Relaxed structures from a DFT study of Sn on Rh's site at the 1/2⟨110⟩ edge dislocation in Rh (Fm-3m)

They can include metastable forms and reference structures, such as a clean host or a free molecule. Learned potentials proposed many of the starting structures, and made any amorphous part.

The defect in the dipole's cell (Rh743Sn), relaxed in PBEsol with the first 506 atoms held:
744
Lattice="41.6992 0 0 0.0692 26.1953 2.3156 0 0 9.2623" pbc="T T T"
Rh 36.153 1.019 0.745
Rh 14 1.176 0.719
Rh 38.925 1.153 0.724
Rh 0.006 1.285 0.7
Rh 11.214 1.309 0.691
Rh 2.791 1.379 0.671
Rh 5.601 1.407 0.656
Rh 8.422 1.389 0.664
Rh 22.491 7.32 0.716
Rh 25.157 7.276 0.715
Rh 27.825 7.275 0.715
Rh 30.493 7.317 0.715
Rh 19.832 7.403 0.717
Rh 33.156 7.396 0.716
Rh 17.188 7.516 0.725
Rh 35.806 7.503 0.72
Rh 38.43 7.634 0.739
Rh 33.389 0.894 0.767
Rh 14.578 7.658 0.751
Rh 12.017 7.824 0.811
Rh 41.007 7.792 0.788
Rh 1.848 7.905 0.868
Rh 4.384 7.889 0.949
Rh 9.481 7.899 0.9
Rh 6.939 7.875 0.963
Rh 7.033 3.547 1.344
Rh 12.718 3.399 1.441
Rh 1.308 3.503 1.411
Rh 9.903 3.521 1.391
Rh 4.162 3.551 1.354
Rh 31.953 3.004 1.519
Rh 34.696 3.109 1.502
Rh 37.447 3.234 1.481
Rh 15.493 3.253 1.474
Rh 40.213 3.371 1.452
Rh 21.224 9.548 1.485
Rh 23.859 9.484 1.477
Rh 26.498 9.463 1.474
Rh 29.138 9.481 1.477
Rh 31.776 9.541 1.483
Rh 18.597 9.649 1.496
Rh 34.407 9.638 1.492
Rh 15.987 9.783 1.515
Rh 37.022 9.764 1.509
Rh 13.395 9.936 1.548
Rh 39.62 9.91 1.537
Rh 34.248 16.243 1.51
Rh 36.844 16.389 1.54
Rh 0.509 10.043 1.577
Rh 3.093 10.103 1.615
Rh 5.663 10.103 1.632
Rh 8.229 10.099 1.623
Rh 10.809 10.058 1.59
Rh 13.569 16.535 1.557
Rh 39.457 16.518 1.558
Rh 0.388 16.619 1.567
Rh 10.941 16.633 1.568
Rh 3.026 16.684 1.574
Rh 5.665 16.708 1.577
Rh 8.304 16.691 1.575
Rh 5.607 5.671 1.94
Rh 2.731 5.662 2.002
Rh 8.459 5.662 1.965
Rh 11.401 5.601 2.108
Rh 16.992 5.339 2.244
Rh 35.967 5.327 2.25
Rh 14.24 5.472 2.208
Rh 38.702 5.452 2.223
Rh 41.498 5.583 2.156
Rh 30.432 11.698 2.241
Rh 7.062 25.436 2.25
Rh 22.426 5.138 2.272
Rh 25.132 5.09 2.277
Rh 27.836 5.09 2.277
Rh 30.541 5.136 2.273
Rh 19.714 5.225 2.262
Rh 33.25 5.219 2.264
Rh 33.052 11.78 2.257
Rh 35.662 11.901 2.276
Rh 38.263 12.043 2.299
Rh 14.754 12.065 2.305
Rh 12.157 12.201 2.336
Rh 40.862 12.181 2.328
Rh 35.438 18.519 2.309
Rh 38.056 18.652 2.33
Rh 1.667 18.846 2.336
Rh 12.33 18.779 2.334
Rh 40.704 18.763 2.335
Rh 4.334 18.893 2.336
Rh 7.002 18.897 2.336
Rh 9.669 18.858 2.336
Rh 34.92 25 2.33
Rh 37.693 25.135 2.309
Rh 12.598 25.284 2.283
Rh 40.458 25.262 2.287
Rh 1.52 25.368 2.266
Rh 4.286 25.429 2.251
Rh 9.834 25.385 2.261
Rh 1.765 12.274 2.36
Rh 4.365 12.309 2.383
Rh 6.959 12.308 2.386
Rh 9.555 12.281 2.368
Rh 37.538 1.086 3.05
Rh 12.607 1.247 3.021
Rh 40.314 1.221 3.028
Rh 1.398 1.339 3
Rh 4.191 1.401 2.976
Rh 7.014 1.404 2.972
Rh 9.82 1.358 2.991
Rh 23.824 7.293 3.031
Rh 26.491 7.27 3.03
Rh 29.16 7.291 3.031
Rh 21.16 7.357 3.032
Rh 31.826 7.352 3.031
Rh 34.484 7.447 3.033
Rh 18.507 7.456 3.035
Rh 15.878 7.583 3.05
Rh 37.122 7.566 3.042
Rh 34.305 14.039 3.05
Rh 34.77 0.955 3.071
Rh 13.291 7.742 3.093
Rh 39.725 7.71 3.074
Rh 0.58 7.864 3.14
Rh 36.904 14.182 3.078
Rh 13.514 14.338 3.102
Rh 39.507 14.319 3.099
Rh 0.423 14.427 3.116
Rh 10.9 14.44 3.12
Rh 3.044 14.491 3.131
Rh 5.663 14.512 3.139
Rh 8.281 14.496 3.134
Rh 36.52 20.767 3.131
Rh 39.245 20.887 3.111
Rh 0.26 20.987 3.099
Rh 11.084 21.003 3.098
Rh 2.967 21.057 3.092
Rh 5.671 21.086 3.089
Rh 8.376 21.067 3.091
Rh 3.115 7.908 3.229
Rh 10.748 7.88 3.169
Rh 5.66 7.875 3.282
Rh 8.213 7.888 3.255
Rh 2.727 3.541 3.696
Rh 5.598 3.55 3.658
Rh 8.47 3.543 3.677
Rh 11.318 3.47 3.736
Rh 30.584 2.962 3.841
Rh 33.324 3.054 3.827
Rh 16.875 3.184 3.803
Rh 36.07 3.17 3.808
Rh 14.108 3.325 3.774
Rh 38.828 3.302 3.783
Rh 41.604 3.441 3.75
Rh 22.541 9.511 3.796
Rh 25.179 9.468 3.791
Rh 27.818 9.467 3.79
Rh 30.457 9.506 3.795
Rh 19.909 9.594 3.805
Rh 33.093 9.586 3.803
Rh 17.29 9.713 3.82
Rh 35.717 9.698 3.815
Rh 38.323 9.835 3.837
Rh 14.689 9.859 3.846
Rh 35.545 16.317 3.842
Rh 1.567 23.199 3.843
Rh 9.782 23.215 3.841
Rh 4.304 23.256 3.836
Rh 7.043 23.263 3.835
Rh 12.102 10.006 3.884
Rh 40.914 9.983 3.872
Rh 1.802 10.084 3.913
Rh 4.38 10.106 3.942
Rh 6.945 10.101 3.946
Rh 9.517 10.087 3.924
Rh 38.149 16.457 3.866
Rh 12.256 16.589 3.879
Rh 40.77 16.573 3.879
Rh 1.706 16.656 3.886
Rh 4.346 16.701 3.892
Rh 6.985 16.704 3.892
Rh 9.623 16.667 3.887
Rh 35.018 22.852 3.903
Rh 37.778 22.985 3.877
Rh 12.524 23.124 3.856
Rh 40.526 23.104 3.858
Rh 9.921 5.642 4.338
Rh 4.181 5.672 4.271
Rh 7.027 5.668 4.258
Rh 1.252 5.631 4.398
Rh 15.623 5.404 4.545
Rh 12.839 5.542 4.488
Rh 40.089 5.519 4.515
Rh 23.779 5.109 4.591
Rh 26.484 5.084 4.593
Rh 29.188 5.107 4.591
Rh 21.071 5.178 4.583
Rh 31.895 5.173 4.585
Rh 18.355 5.279 4.57
Rh 34.607 5.27 4.573
Rh 37.33 5.388 4.554
Rh 31.743 11.733 4.564
Rh 34.359 11.836 4.581
Rh 16.052 11.989 4.606
Rh 36.964 11.971 4.602
Rh 13.456 12.138 4.636
Rh 39.562 12.115 4.629
Rh 34.145 18.441 4.602
Rh 36.742 18.589 4.638
Rh 39.378 18.711 4.65
Rh 36.308 25.068 4.635
Rh 13.981 25.221 4.61
Rh 39.076 25.2 4.614
Rh 0.14 25.319 4.592
Rh 11.216 25.34 4.587
Rh 2.901 25.405 4.573
Rh 5.673 25.44 4.565
Rh 8.449 25.417 4.569
Rh 0.464 12.235 4.659
Rh 10.856 12.248 4.668
Rh 3.066 12.298 4.689
Rh 5.662 12.311 4.703
Rh 8.256 12.3 4.695
Rh 0.334 18.808 4.651
Rh 11.001 18.823 4.651
Rh 3 18.874 4.652
Rh 5.669 18.9 4.652
Rh 8.336 18.883 4.652
Rh 33.53 24.933 4.658
Rh 0.006 1.285 5.331
Rh 11.214 1.309 5.322
Rh 2.791 1.379 5.302
Rh 5.601 1.407 5.287
Rh 8.422 1.389 5.295
Rh 22.491 7.32 5.347
Rh 25.157 7.276 5.346
Rh 27.825 7.275 5.346
Rh 30.493 7.317 5.347
Rh 19.832 7.403 5.348
Rh 33.156 7.396 5.347
Rh 33.389 0.894 5.398
Rh 36.153 1.019 5.376
Rh 14 1.176 5.35
Rh 38.925 1.153 5.355
Rh 17.188 7.516 5.356
Rh 35.806 7.503 5.351
Rh 38.43 7.634 5.37
Rh 14.578 7.658 5.382
Rh 12.017 7.824 5.443
Rh 41.007 7.792 5.419
Rh 33.005 13.975 5.351
Rh 35.604 14.11 5.38
Rh 14.817 14.272 5.407
Rh 38.204 14.253 5.405
Rh 12.208 14.394 5.427
Rh 40.813 14.378 5.423
Rh 1.733 14.465 5.44
Rh 9.59 14.474 5.443
Rh 37.885 20.829 5.435
Rh 40.603 20.94 5.42
Rh 1.614 21.026 5.41
Rh 9.729 21.04 5.409
Rh 12.44 20.958 5.419
Rh 4.32 21.077 5.406
Rh 7.023 21.083 5.405
Rh 1.848 7.905 5.5
Rh 9.481 7.899 5.531
Rh 4.354 14.506 5.452
Rh 6.972 14.509 5.454
Rh 35.145 20.702 5.464
Rh 4.384 7.889 5.58
Rh 6.939 7.875 5.594
Rh 1.308 3.503 6.042
Rh 7.033 3.547 5.975
Rh 9.903 3.521 6.022
Rh 4.162 3.551 5.985
Rh 34.696 3.109 6.133
Rh 37.447 3.234 6.112
Rh 15.493 3.252 6.105
Rh 12.718 3.399 6.072
Rh 40.213 3.371 6.083
Rh 21.224 9.548 6.116
Rh 23.859 9.484 6.108
Rh 26.498 9.463 6.105
Rh 29.138 9.481 6.108
Rh 31.776 9.541 6.114
Rh 18.597 9.649 6.127
Rh 34.407 9.638 6.123
Rh 15.987 9.783 6.147
Rh 37.022 9.764 6.14
Rh 34.248 16.243 6.141
Rh 5.673 23.266 6.15
Rh 31.953 3.004 6.15
Rh 13.395 9.936 6.179
Rh 39.62 9.91 6.169
Rh 0.509 10.043 6.208
Rh 3.093 10.103 6.246
Rh 10.809 10.058 6.221
Rh 36.844 16.389 6.171
Rh 13.569 16.535 6.188
Rh 39.457 16.518 6.189
Rh 0.388 16.619 6.198
Rh 10.941 16.633 6.199
Rh 3.026 16.684 6.205
Rh 5.665 16.708 6.208
Rh 8.304 16.691 6.206
Rh 36.4 22.92 6.205
Rh 39.153 23.047 6.183
Rh 0.198 23.155 6.166
Rh 2.935 23.233 6.154
Rh 8.413 23.245 6.153
Rh 11.152 23.174 6.163
Rh 5.663 10.103 6.263
Rh 8.229 10.099 6.254
Rh 2.731 5.662 6.633
Rh 5.607 5.671 6.571
Rh 8.459 5.662 6.597
Rh 11.401 5.601 6.739
Rh 14.24 5.472 6.839
Rh 41.498 5.583 6.787
Rh 22.426 5.138 6.903
Rh 25.132 5.09 6.908
Rh 27.836 5.09 6.908
Rh 30.541 5.136 6.904
Rh 19.714 5.225 6.893
Rh 33.25 5.219 6.895
Rh 16.992 5.339 6.875
Rh 35.967 5.327 6.881
Rh 38.702 5.452 6.854
Rh 30.432 11.698 6.872
Rh 33.052 11.78 6.888
Rh 35.662 11.901 6.907
Rh 38.263 12.043 6.93
Rh 14.754 12.065 6.936
Rh 35.438 18.519 6.94
Rh 37.693 25.135 6.94
Rh 12.598 25.284 6.914
Rh 40.458 25.262 6.919
Rh 1.52 25.368 6.897
Rh 4.286 25.429 6.883
Rh 7.062 25.436 6.881
Rh 9.834 25.385 6.892
Rh 12.157 12.201 6.967
Rh 40.862 12.181 6.959
Rh 1.765 12.274 6.991
Rh 4.365 12.309 7.014
Rh 6.959 12.308 7.017
Rh 9.555 12.281 6.999
Rh 38.056 18.652 6.961
Rh 1.667 18.846 6.967
Rh 12.33 18.779 6.965
Rh 40.704 18.763 6.967
Rh 4.334 18.893 6.967
Rh 7.002 18.897 6.967
Rh 9.669 18.858 6.967
Rh 34.92 25 6.961
Rh 1.398 1.339 7.631
Rh 4.191 1.401 7.607
Rh 7.014 1.404 7.603
Rh 9.82 1.358 7.622
Rh 34.77 0.955 7.702
Rh 37.538 1.086 7.681
Rh 12.607 1.247 7.652
Rh 40.314 1.221 7.659
Rh 23.824 7.293 7.662
Rh 26.491 7.27 7.661
Rh 29.16 7.291 7.662
Rh 21.16 7.357 7.663
Rh 31.826 7.352 7.662
Rh 34.484 7.447 7.663
Rh 18.507 7.456 7.666
Rh 15.878 7.583 7.681
Rh 37.122 7.566 7.673
Rh 13.291 7.742 7.723
Rh 39.725 7.71 7.705
Rh 34.305 14.039 7.682
Rh 36.904 14.182 7.709
Rh 13.514 14.338 7.733
Rh 39.507 14.319 7.73
Rh 0.423 14.427 7.747
Rh 39.245 20.887 7.742
Rh 0.26 20.987 7.73
Rh 11.084 21.003 7.729
Rh 2.967 21.057 7.723
Rh 5.671 21.086 7.721
Rh 8.376 21.067 7.722
Rh 0.58 7.864 7.771
Rh 10.748 7.88 7.8
Rh 10.9 14.44 7.751
Rh 3.044 14.491 7.762
Rh 5.663 14.512 7.77
Rh 8.281 14.496 7.765
Rh 36.52 20.767 7.763
Rh 3.115 7.909 7.86
Rh 5.66 7.875 7.913
Rh 8.213 7.888 7.885
Rh 2.727 3.541 8.327
Rh 5.598 3.55 8.288
Rh 8.47 3.543 8.308
Rh 16.874 3.183 8.434
Rh 36.07 3.17 8.439
Rh 14.108 3.325 8.405
Rh 38.828 3.302 8.414
Rh 41.604 3.441 8.381
Rh 11.318 3.469 8.366
Rh 22.541 9.511 8.427
Rh 25.179 9.468 8.421
Rh 27.818 9.467 8.421
Rh 30.457 9.506 8.426
Rh 19.909 9.594 8.436
Rh 33.093 9.586 8.434
Rh 35.717 9.698 8.446
Rh 30.584 2.962 8.472
Rh 33.324 3.054 8.457
Rh 17.29 9.713 8.451
Rh 38.323 9.835 8.468
Rh 14.689 9.859 8.477
Rh 12.102 10.006 8.515
Rh 40.914 9.983 8.503
Rh 1.802 10.084 8.544
Rh 35.545 16.317 8.473
Rh 38.149 16.457 8.497
Rh 12.256 16.589 8.51
Rh 40.77 16.573 8.51
Rh 1.706 16.656 8.517
Rh 4.346 16.701 8.523
Rh 6.985 16.704 8.523
Rh 9.623 16.667 8.518
Rh 35.018 22.852 8.534
Rh 37.778 22.985 8.508
Rh 12.524 23.124 8.487
Rh 40.526 23.104 8.489
Rh 1.567 23.199 8.474
Rh 9.782 23.215 8.472
Rh 4.304 23.256 8.467
Rh 7.043 23.263 8.466
Rh 4.38 10.106 8.573
Rh 6.945 10.101 8.577
Rh 9.517 10.087 8.555
Rh 4.181 5.672 8.902
Rh 7.027 5.668 8.889
Rh 1.251 5.631 9.029
Rh 9.921 5.642 8.969
Rh 12.839 5.542 9.119
Rh 40.089 5.519 9.145
Rh 23.779 5.109 9.221
Rh 26.484 5.084 9.224
Rh 29.188 5.107 9.222
Rh 21.071 5.178 9.214
Rh 31.895 5.173 9.216
Rh 18.355 5.279 9.201
Rh 34.607 5.27 9.204
Rh 15.623 5.404 9.176
Rh 37.33 5.388 9.185
Rh 31.743 11.733 9.195
Rh 34.359 11.836 9.212
Rh 16.052 11.989 9.237
Rh 36.964 11.971 9.233
Rh 34.145 18.441 9.233
Rh 13.981 25.221 9.241
Rh 39.076 25.2 9.245
Rh 0.14 25.319 9.223
Rh 11.216 25.34 9.218
Rh 2.901 25.405 9.204
Rh 5.673 25.44 9.196
Rh 8.449 25.417 9.2
Rh 13.456 12.138 9.266
Rh 39.562 12.115 9.259
Rh 0.464 12.235 9.29
Rh 10.856 12.248 9.299
Rh 3.066 12.298 9.32
Rh 5.662 12.311 9.334
Rh 8.256 12.3 9.326
Rh 36.742 18.589 9.269
Rh 39.378 18.711 9.28
Rh 0.334 18.808 9.282
Rh 11.001 18.823 9.282
Rh 3 18.874 9.282
Rh 5.669 18.9 9.283
Rh 8.336 18.883 9.282
Rh 33.53 24.933 9.288
Rh 36.308 25.068 9.266
Rh 33.005 13.975 9.982
Rh 35.604 14.11 10.011
Rh 14.817 14.272 10.038
Rh 38.204 14.253 10.035
Rh 1.614 21.026 10.041
Rh 9.729 21.04 10.04
Rh 12.44 20.958 10.05
Rh 4.32 21.078 10.036
Rh 7.023 21.083 10.036
Rh 12.208 14.394 10.057
Rh 40.813 14.378 10.054
Rh 1.733 14.465 10.071
Rh 4.354 14.506 10.083
Rh 6.972 14.509 10.085
Rh 9.59 14.474 10.074
Rh 35.145 20.702 10.095
Rh 37.885 20.829 10.066
Rh 40.603 20.94 10.051
Rh 36.4 22.92 10.836
Rh 39.153 23.047 10.813
Rh 0.198 23.155 10.796
Rh 2.935 23.233 10.785
Rh 8.413 23.245 10.784
Rh 11.152 23.174 10.794
Rh 5.673 23.266 10.781
Rh 16.775 1.04 0.741
Rh 25.08 0.733 0.792
Rh 27.86 0.737 0.795
Rh 22.316 0.795 0.778
Rh 30.632 0.797 0.787
Rh 19.548 0.905 0.759
Rh 23.946 16.065 1.439
Rh 26.513 16.052 1.424
Rh 29.082 16.059 1.437
Rh 23.739 2.929 1.526
Rh 26.477 2.902 1.529
Rh 29.214 2.93 1.527
Rh 20.999 3.009 1.514
Rh 18.252 3.121 1.497
Rh 21.361 16.107 1.477
Rh 31.663 16.114 1.472
Rh 18.778 16.259 1.514
Rh 16.183 16.407 1.542
Rh 25.259 18.271 2.116
Rh 27.799 18.268 2.109
Rh 22.575 11.7 2.244
Rh 25.195 11.659 2.232
Rh 27.813 11.658 2.231
Rh 22.696 18.221 2.21
Rh 30.332 18.259 2.179
Rh 19.957 11.787 2.261
Rh 17.351 11.917 2.279
Rh 20.169 18.372 2.266
Rh 32.867 18.361 2.257
Rh 17.595 18.536 2.312
Rh 14.976 18.669 2.329
Rh 18.13 25.023 2.325
Rh 15.362 25.158 2.305
Rh 23.721 24.776 2.37
Rh 26.565 24.776 2.396
Rh 29.365 24.792 2.382
Rh 20.905 24.897 2.351
Rh 32.144 24.876 2.355
Rh 15.388 1.108 3.046
Rh 26.51 13.85 2.984
Rh 21.311 13.924 3.025
Rh 23.914 13.864 2.994
Rh 29.105 13.865 2.993
Rh 31.706 13.923 3.02
Rh 26.472 0.728 3.112
Rh 20.932 0.845 3.085
Rh 23.697 0.751 3.105
Rh 29.248 0.761 3.109
Rh 32.011 0.841 3.093
Rh 18.163 0.971 3.066
Rh 18.713 14.053 3.055
Rh 16.117 14.201 3.081
Rh 16.504 20.786 3.126
Rh 13.791 20.905 3.108
Rh 33.759 20.636 3.174
Rh 19.261 20.652 3.16
Rh 22.141 20.523 3.336
Rh 30.895 20.531 3.298
Rh 25.145 20.487 3.449
Rh 27.977 20.492 3.416
Rh 25.23 16.057 3.745
Rh 27.796 16.053 3.744
Rh 25.107 2.909 3.843
Rh 27.845 2.91 3.845
Rh 22.37 2.965 3.835
Rh 19.627 3.062 3.821
Rh 22.656 16.062 3.782
Rh 30.372 16.077 3.768
Rh 20.071 16.18 3.813
Rh 32.956 16.172 3.807
Rh 17.482 16.335 3.846
Rh 14.879 16.475 3.867
Rh 20.799 22.725 3.923
Rh 32.246 22.717 3.936
Rh 18.022 22.873 3.895
Rh 15.266 23.007 3.874
Rh 23.659 22.611 3.979
Rh 26.559 22.62 4.014
Rh 29.423 22.627 3.987
Rh 26.522 18.282 4.415
Rh 26.504 11.654 4.545
Rh 21.44 18.293 4.544
Rh 23.974 18.262 4.459
Rh 29.064 18.256 4.453
Rh 31.596 18.294 4.536
Rh 21.265 11.738 4.568
Rh 23.885 11.675 4.553
Rh 29.123 11.672 4.551
Rh 18.653 11.848 4.585
Rh 18.891 18.46 4.609
Rh 16.291 18.605 4.639
Rh 13.656 18.727 4.648
Rh 16.747 25.09 4.63
Rh 22.32 24.818 4.666
Rh 25.129 24.758 4.692
Rh 27.961 24.769 4.707
Rh 30.754 24.824 4.684
Rh 19.526 24.949 4.653
Rh 22.613 13.89 5.325
Rh 25.213 13.855 5.301
Rh 27.806 13.854 5.301
Rh 30.405 13.887 5.321
Rh 25.083 0.733 5.424
Rh 27.861 0.738 5.427
Rh 22.312 0.796 5.41
Rh 30.63 0.796 5.417
Rh 19.548 0.905 5.39
Rh 16.776 1.038 5.371
Rh 20.011 13.984 5.356
Rh 17.416 14.128 5.384
Rh 15.149 20.848 5.431
Rh 20.616 20.58 5.502
Rh 32.343 20.576 5.538
Rh 17.868 20.721 5.454
Rh 23.678 20.503 5.721
Rh 26.582 20.496 5.74
Rh 29.427 20.503 5.687
Rh 21 3.009 6.145
Rh 18.251 3.122 6.128
Rh 21.363 16.119 6.111
Rh 23.949 16.059 6.075
Rh 26.515 16.058 6.058
Rh 29.083 16.06 6.068
Rh 31.663 16.115 6.103
Rh 18.778 16.26 6.146
Rh 23.739 2.93 6.157
Rh 26.476 2.902 6.16
Rh 29.215 2.931 6.159
Rh 16.183 16.408 6.174
Rh 22.201 22.643 6.248
Rh 19.404 22.806 6.228
Rh 33.636 22.784 6.234
Rh 16.642 22.943 6.2
Rh 13.892 23.068 6.179
Rh 25.118 22.61 6.323
Rh 27.997 22.625 6.325
Rh 30.841 22.661 6.275
Rh 25.247 18.284 6.739
Rh 27.798 18.271 6.739
Rh 22.71 18.251 6.806
Rh 30.331 18.258 6.81
Rh 22.575 11.7 6.875
Rh 25.195 11.659 6.863
Rh 27.813 11.66 6.863
Rh 19.957 11.789 6.892
Rh 17.351 11.917 6.911
Rh 20.176 18.378 6.901
Rh 32.867 18.361 6.888
Rh 17.597 18.537 6.943
Rh 15.362 25.158 6.935
Rh 14.976 18.669 6.96
Rh 23.717 24.786 6.986
Rh 26.542 24.761 7.019
Rh 29.361 24.79 7.012
Rh 20.927 24.879 6.973
Rh 32.143 24.874 6.985
Rh 18.134 25.021 6.956
Rh 23.913 13.863 7.626
Rh 26.509 13.853 7.614
Rh 29.104 13.866 7.625
Rh 26.47 0.728 7.74
Rh 20.93 0.849 7.714
Rh 23.697 0.753 7.733
Rh 29.248 0.761 7.739
Rh 32.011 0.841 7.723
Rh 18.162 0.971 7.695
Rh 15.387 1.108 7.676
Rh 21.311 13.926 7.655
Rh 31.706 13.923 7.651
Rh 18.714 14.056 7.686
Rh 16.117 14.201 7.712
Rh 13.789 20.905 7.739
Rh 33.758 20.636 7.806
Rh 19.252 20.656 7.784
Rh 16.504 20.786 7.754
Rh 22.05 20.511 7.859
Rh 30.892 20.531 7.925
Rh 25.17 20.5 8.039
Rh 27.986 20.495 8.037
Rh 25.235 16.042 8.378
Rh 22.655 16.072 8.405
Rh 27.799 16.058 8.375
Rh 30.372 16.077 8.4
Rh 20.071 16.183 8.444
Rh 32.956 16.172 8.438
Rh 25.108 2.908 8.475
Rh 27.846 2.911 8.476
Rh 22.37 2.963 8.468
Rh 19.626 3.063 8.453
Rh 17.482 16.335 8.477
Rh 14.879 16.475 8.497
Rh 18.02 22.874 8.528
Rh 15.265 23.007 8.504
Rh 23.631 22.636 8.562
Rh 26.564 22.623 8.65
Rh 29.426 22.629 8.621
Rh 20.808 22.729 8.558
Rh 32.245 22.717 8.567
Rh 26.522 18.279 9.042
Rh 23.981 18.258 9.065
Rh 29.067 18.257 9.086
Rh 21.265 11.738 9.199
Rh 23.885 11.674 9.184
Rh 26.505 11.653 9.176
Rh 29.124 11.672 9.182
Rh 18.652 11.848 9.216
Rh 21.445 18.293 9.184
Rh 31.598 18.293 9.167
Rh 18.892 18.464 9.241
Rh 16.291 18.605 9.27
Rh 13.656 18.728 9.279
Rh 22.319 24.823 9.306
Rh 25.121 24.755 9.326
Rh 27.96 24.772 9.333
Rh 30.754 24.825 9.315
Rh 19.526 24.951 9.281
Rh 16.747 25.09 9.261
Rh 25.212 13.851 9.934
Rh 27.807 13.852 9.932
Rh 22.613 13.89 9.955
Rh 30.405 13.886 9.952
Rh 20.01 13.98 9.986
Rh 17.415 14.128 10.015
Rh 20.59 20.572 10.126
Rh 17.855 20.721 10.085
Rh 15.148 20.848 10.062
Rh 32.337 20.577 10.17
Sn 23.615 20.526 10.319
Rh 29.438 20.507 10.317
Rh 26.623 20.492 10.367
Rh 16.64 22.944 10.831
Rh 13.892 23.068 10.81
Rh 22.171 22.688 10.904
Rh 30.843 22.665 10.909
Rh 19.399 22.802 10.856
Rh 33.636 22.783 10.864
Rh 25.156 22.639 10.963
Rh 28.002 22.626 10.956
